Relaxed structures: P6222 NbSi2(10-10) on Pna21 MgSiN2(100)

1 cell of NbSi2(10-10) on 1 of MgSiN2(100), with [1-210] along [001]; the film is strained by +4.0% and −2.0% in the plane and +0.2% along its normal. The learned potential PET-MAD placed the film on the substrate, for up to three pairs of terminations. DFT then relaxed up to 6 Å on each side of the interface, with the rest of the substrate held and the rest of the film rigid, and the same atoms of each slab alone.

The interface (14 Mg, 28 N, 9 Nb and 32 Si atoms), relaxed in r2SCAN+rVV10:
83
Lattice="4.9739 0 0 0 6.4453 0 0 0 43.2" pbc="T T F"
N 0.395 5.487 6.84
Mg 2.405 5.611 6.888
N 0.695 2.598 7.188
Si 2.312 2.469 7.402
N 3.196 3.856 7.632
Mg 4.969 0.757 7.739
Si 4.957 4.114 7.694
N 2.885 0.973 7.938
N 0.364 4.202 9.461
Mg 2.485 4.057 9.637
Si 2.409 0.785 9.667
N 0.696 0.611 9.754
N 3.193 5.838 10.282
Mg 4.971 2.423 10.44
Si 4.924 5.625 10.376
N 2.866 2.216 10.572
N 0.383 5.444 12.068
Mg 2.485 5.654 12.2
Si 2.422 2.414 12.271
N 0.694 2.606 12.384
N 3.18 3.839 12.898
Si 4.909 4.031 13.011
Mg 4.971 0.792 13.082
N 2.87 1.001 13.214
N 0.383 4.224 14.698
Mg 2.485 4.014 14.83
Si 2.422 0.809 14.902
N 0.694 0.616 15.014
N 3.18 5.829 15.528
Si 4.909 5.637 15.641
Mg 4.971 2.431 15.712
N 2.87 2.221 15.844
N 0.383 5.444 17.329
Si 2.422 2.414 17.532
Mg 2.485 5.654 17.46
N 0.694 2.606 17.645
N 3.18 3.839 18.159
Mg 4.971 0.792 18.343
Si 4.909 4.031 18.271
N 2.87 1.001 18.475
N 0.379 4.226 19.968
Mg 2.488 4.019 20.091
Si 2.422 0.795 20.157
N 0.691 0.636 20.269
N 3.17 5.825 20.803
Si 4.902 5.659 20.893
Mg 0.031 2.431 21.041
N 2.884 2.213 21.09
N 0.382 5.486 22.563
Si 2.509 2.36 22.771
Mg 2.493 5.617 22.797
N 0.777 2.626 23.041
N 3.197 3.788 23.455
Si 4.903 4.121 23.544
N 2.931 0.958 23.736
Mg 0.093 0.781 23.867
Nb 1.728 3.165 25.278
Si 2.784 0.842 25.574
Si 0.351 5.13 25.822
Si 4.139 3.02 26.401
Nb 0.476 0.915 27.044
Nb 2.825 5.183 27.078
Si 1.653 3.033 27.968
Si 2.842 0.902 28.498
Si 0.482 5.207 28.528
Nb 4.142 3.047 29.179
Si 0.488 0.902 29.803
Si 2.809 5.186 29.805
Si 1.656 3.047 30.509
Nb 2.893 0.903 31.232
Nb 0.406 5.181 31.232
Si 4.138 3.041 32
Si 0.336 0.919 32.633
Si 2.969 5.167 32.636
Nb 1.65 3.043 33.275
Si 2.966 0.873 33.89
Si 0.345 5.215 33.89
Si 4.145 3.046 34.754
Nb 0.444 0.887 35.334
Nb 2.864 5.202 35.338
Si 1.65 3.045 36.076
Si 3.073 1.141 36.422
Si 0.236 4.957 36.425

The slab of Pna21 MgSiN2(100) alone (14 Mg, 28 N and 14 Si atoms), relaxed in r2SCAN+rVV10:
56
Lattice="4.9739 0 0 0 6.4453 0 0 0 30.24" pbc="T T F"
N 0.395 5.487 6.689
Mg 2.405 5.611 6.736
N 0.695 2.598 7.037
Si 2.312 2.469 7.251
N 3.196 3.856 7.48
Si 4.957 4.114 7.542
Mg 4.969 0.757 7.588
N 2.885 0.973 7.786
N 0.364 4.202 9.309
Si 2.409 0.785 9.516
Mg 2.485 4.057 9.486
N 0.696 0.611 9.602
N 3.193 5.838 10.131
Si 4.924 5.625 10.225
Mg 4.971 2.423 10.289
N 2.866 2.216 10.421
N 0.383 5.444 11.916
Mg 2.485 5.654 12.048
Si 2.422 2.414 12.12
N 0.694 2.606 12.232
N 3.18 3.839 12.746
Mg 4.971 0.792 12.931
Si 4.909 4.031 12.859
N 2.87 1.001 13.062
N 0.383 4.224 14.547
Mg 2.485 4.014 14.679
Si 2.422 0.809 14.75
N 0.694 0.616 14.863
N 3.18 5.829 15.377
Si 4.909 5.637 15.49
Mg 4.971 2.431 15.561
N 2.87 2.221 15.693
N 0.383 5.444 17.177
Mg 2.485 5.654 17.309
Si 2.422 2.414 17.381
N 0.694 2.606 17.493
N 3.18 3.839 18.007
Si 4.909 4.031 18.12
Mg 4.971 0.792 18.192
N 2.87 1.001 18.323
N 0.376 4.226 19.822
Si 2.433 0.82 20.019
Mg 2.485 4.024 19.956
N 0.702 0.607 20.108
N 3.181 5.835 20.643
Si 4.897 5.659 20.728
Mg 4.964 2.383 20.765
N 2.849 2.243 20.934
N 0.403 5.469 22.453
Si 2.469 2.33 22.7
Mg 2.485 5.685 22.658
N 0.71 2.586 22.764
Si 4.799 3.973 22.99
N 3.182 3.846 23.198
Mg 4.899 0.828 23.513
N 2.887 0.956 23.552

The strained slab of P6222 NbSi2(10-10) alone (9 Nb and 18 Si atoms), relaxed in r2SCAN+rVV10:
27
Lattice="4.9739 0 0 0 6.4453 0 0 0 25.6" pbc="T T F"
Nb 1.646 2.865 7.233
Si 2.791 0.716 7.654
Si 0.503 5.016 7.654
Si 4.133 2.866 8.23
Nb 0.401 0.744 9.012
Nb 2.893 4.988 9.013
Si 1.648 2.866 9.862
Si 2.818 0.73 10.401
Si 0.476 5.003 10.401
Nb 4.135 2.867 11.108
Si 0.489 0.716 11.72
Si 2.808 5.018 11.721
Si 1.648 2.867 12.432
Nb 2.892 0.728 13.156
Nb 0.405 5.005 13.156
Si 4.137 2.866 13.925
Si 0.335 0.744 14.557
Si 2.967 4.992 14.561
Nb 1.649 2.868 15.199
Si 2.965 0.698 15.815
Si 0.344 5.04 15.814
Si 4.144 2.871 16.678
Nb 0.442 0.712 17.259
Nb 2.862 5.027 17.262
Si 1.649 2.87 18
Si 3.072 0.966 18.347
Si 0.235 4.782 18.349

The interface (14 Mg, 28 N, 9 Nb and 32 Si atoms), relaxed in r2SCAN+rVV10:
83
Lattice="4.9739 0 0 0 6.4453 0 0 0 43.2" pbc="T T F"
N 0.395 5.487 6.545
Mg 2.405 5.611 6.592
N 0.695 2.598 6.892
Si 2.312 2.469 7.107
N 3.196 3.856 7.336
Mg 4.969 0.757 7.443
Si 4.957 4.114 7.398
N 2.885 0.973 7.642
N 0.364 4.202 9.165
Mg 2.485 4.057 9.342
Si 2.409 0.785 9.371
N 0.696 0.611 9.458
N 3.193 5.838 9.986
Mg 4.971 2.423 10.144
Si 4.924 5.625 10.08
N 2.866 2.216 10.276
N 0.383 5.444 11.772
Mg 2.485 5.654 11.904
Si 2.422 2.414 11.975
N 0.694 2.606 12.088
N 3.18 3.839 12.602
Si 4.909 4.031 12.715
Mg 4.971 0.792 12.786
N 2.87 1.001 12.918
N 0.383 4.224 14.402
Mg 2.485 4.014 14.534
Si 2.422 0.809 14.606
N 0.694 0.616 14.718
N 3.18 5.829 15.233
Si 4.909 5.637 15.345
Mg 4.971 2.431 15.417
N 2.87 2.221 15.548
N 0.383 5.444 17.033
Si 2.422 2.414 17.236
Mg 2.485 5.654 17.165
N 0.694 2.606 17.349
N 3.18 3.839 17.863
Mg 4.971 0.792 18.047
Si 4.909 4.031 17.976
N 2.87 1.001 18.179
N 0.382 4.224 19.667
Mg 2.493 4.013 19.808
Si 2.424 0.808 19.866
N 0.695 0.628 19.962
N 3.184 5.836 20.498
Si 4.914 5.656 20.585
Mg 0 2.422 20.698
N 2.867 2.208 20.822
N 0.421 5.481 22.264
Si 2.453 2.437 22.518
Mg 2.512 5.639 22.457
N 0.724 2.594 22.652
N 3.221 3.851 23.057
Si 4.905 4.055 23.156
Mg 0.086 0.785 23.409
N 2.913 0.994 23.46
Si 2.906 0.969 25.209
Si 0.32 4.748 25.361
Si 1.593 2.828 26.11
Nb 0.302 0.618 26.635
Nb 2.809 5.048 26.666
Si 4.079 2.859 27.189
Si 2.899 0.727 28.067
Si 0.234 4.951 28.077
Nb 1.563 2.839 28.773
Si 2.877 4.99 29.348
Si 0.249 0.692 29.351
Si 4.057 2.843 30.008
Nb 2.814 0.704 30.788
Nb 0.327 4.982 30.788
Si 1.571 2.842 31.536
Si 0.407 0.688 32.212
Si 2.739 4.997 32.208
Nb 4.058 2.843 32.827
Si 2.779 0.697 33.549
Si 0.366 4.987 33.544
Si 1.572 2.84 34.093
Nb 0.361 0.726 34.917
Nb 2.781 4.95 34.912
Si 4.059 2.839 35.737
Si 2.756 0.654 36.34
Si 0.4 5.025 36.342
Nb 1.573 2.838 36.702

The strained slab of P6222 NbSi2(10-10) alone (9 Nb and 18 Si atoms), relaxed in r2SCAN+rVV10:
27
Lattice="4.9739 0 0 0 6.4453 0 0 0 25.6" pbc="T T F"
Si 2.971 0.985 7.223
Si 0.197 4.777 7.222
Si 1.583 2.88 7.69
Nb 0.362 0.712 8.301
Nb 2.806 5.047 8.301
Si 4.07 2.88 9.015
Si 2.911 0.739 9.749
Si 0.256 5.02 9.749
Nb 1.583 2.879 10.413
Si 0.27 0.746 11.013
Si 2.895 5.013 11.012
Si 4.07 2.879 11.69
Nb 2.825 0.741 12.438
Nb 0.339 5.018 12.438
Si 1.583 2.878 13.186
Si 0.418 0.724 13.862
Si 2.751 5.033 13.858
Nb 4.069 2.879 14.478
Si 2.79 0.733 15.2
Si 0.378 5.023 15.194
Si 1.583 2.876 15.743
Nb 0.373 0.762 16.567
Nb 2.793 4.986 16.562
Si 4.071 2.876 17.388
Si 2.768 0.69 17.991
Si 0.411 5.061 17.992
Nb 1.584 2.874 18.352

The interface (14 Mg, 28 N, 9 Nb and 32 Si atoms), relaxed in r2SCAN+rVV10:
83
Lattice="4.9739 0 0 0 6.4453 0 0 0 43.2" pbc="T T F"
N 0.395 5.487 6.586
Mg 2.405 5.611 6.633
N 0.695 2.598 6.933
Si 2.312 2.469 7.147
N 3.196 3.856 7.377
Si 4.957 4.114 7.439
Mg 4.969 0.757 7.484
N 2.885 0.973 7.683
N 0.364 4.202 9.206
Si 2.409 0.785 9.412
Mg 2.485 4.057 9.383
N 0.696 0.611 9.499
N 3.193 5.838 10.027
Si 4.924 5.625 10.121
Mg 4.971 2.423 10.185
N 2.866 2.216 10.317
N 0.383 5.444 11.813
Mg 2.485 5.654 11.945
Si 2.422 2.414 12.016
N 0.694 2.606 12.129
N 3.18 3.839 12.643
Mg 4.971 0.792 12.827
Si 4.909 4.031 12.756
N 2.87 1.001 12.959
N 0.383 4.224 14.443
Si 2.422 0.809 14.647
Mg 2.485 4.014 14.575
N 0.694 0.616 14.759
N 3.18 5.829 15.274
Si 4.909 5.637 15.386
Mg 4.971 2.431 15.457
N 2.87 2.221 15.589
N 0.383 5.444 17.074
Mg 2.485 5.654 17.206
Si 2.422 2.414 17.277
N 0.694 2.606 17.39
N 3.18 3.839 17.904
Si 4.909 4.031 18.017
Mg 4.971 0.792 18.088
N 2.87 1.001 18.22
N 0.374 4.226 19.702
Mg 2.475 4.023 19.831
Si 2.419 0.81 19.914
N 0.689 0.629 20.008
Si 4.899 5.65 20.623
N 3.165 5.829 20.564
Mg 0.003 2.425 20.741
N 2.87 2.238 20.863
N 0.378 5.452 22.288
Si 2.438 2.318 22.558
Mg 2.488 5.633 22.566
N 0.72 2.591 22.687
N 3.252 3.742 23.295
Si 0.026 4.062 23.262
Mg 4.964 0.777 23.545
N 2.856 0.955 23.507
Si 2.834 3.581 25.07
Si 0.928 5.067 25.222
Nb 2.314 0.909 25.591
Si 3.539 5.312 26.547
Si 1.08 2.961 26.64
Si 4.809 0.931 26.781
Nb 3.541 3.026 27.749
Nb 0.999 5.253 27.797
Si 2.306 0.908 28.578
Si 1.127 3.066 29.237
Si 3.473 5.202 29.208
Nb 4.782 0.919 29.825
Si 3.47 3.066 30.522
Si 1.123 5.221 30.523
Si 2.296 0.921 31.183
Nb 1.052 3.057 31.913
Nb 3.537 5.231 31.912
Si 4.782 0.92 32.7
Si 3.616 3.092 33.348
Si 0.981 5.197 33.345
Nb 2.295 0.921 33.936
Si 0.993 3.019 34.776
Si 3.602 5.271 34.778
Si 4.788 0.924 35.348
Nb 3.474 3.063 35.969
Nb 1.121 5.226 35.967
Si 2.346 0.894 36.666

The strained slab of P6222 NbSi2(10-10) alone (9 Nb and 18 Si atoms), relaxed in r2SCAN+rVV10:
27
Lattice="4.9739 0 0 0 6.4453 0 0 0 25.6" pbc="T T F"
Si 2.885 3.145 6.875
Si 1.597 5.152 6.879
Nb 2.246 0.925 7.867
Si 1.005 3.064 8.432
Si 3.484 5.228 8.429
Si 4.734 0.923 8.925
Nb 3.467 3.056 9.727
Nb 1.023 5.236 9.729
Si 2.246 0.923 10.56
Si 1.077 3.077 11.169
Si 3.415 5.215 11.167
Nb 4.733 0.923 11.784
Si 3.42 3.068 12.478
Si 1.074 5.223 12.48
Si 2.246 0.923 13.139
Nb 1.003 3.059 13.869
Nb 3.487 5.233 13.868
Si 4.732 0.922 14.656
Si 3.566 3.095 15.304
Si 0.931 5.199 15.301
Nb 2.245 0.924 15.892
Si 0.943 3.021 16.732
Si 3.552 5.274 16.733
Si 4.738 0.927 17.304
Nb 3.424 3.066 17.925
Nb 1.071 5.229 17.923
Si 2.296 0.897 18.622
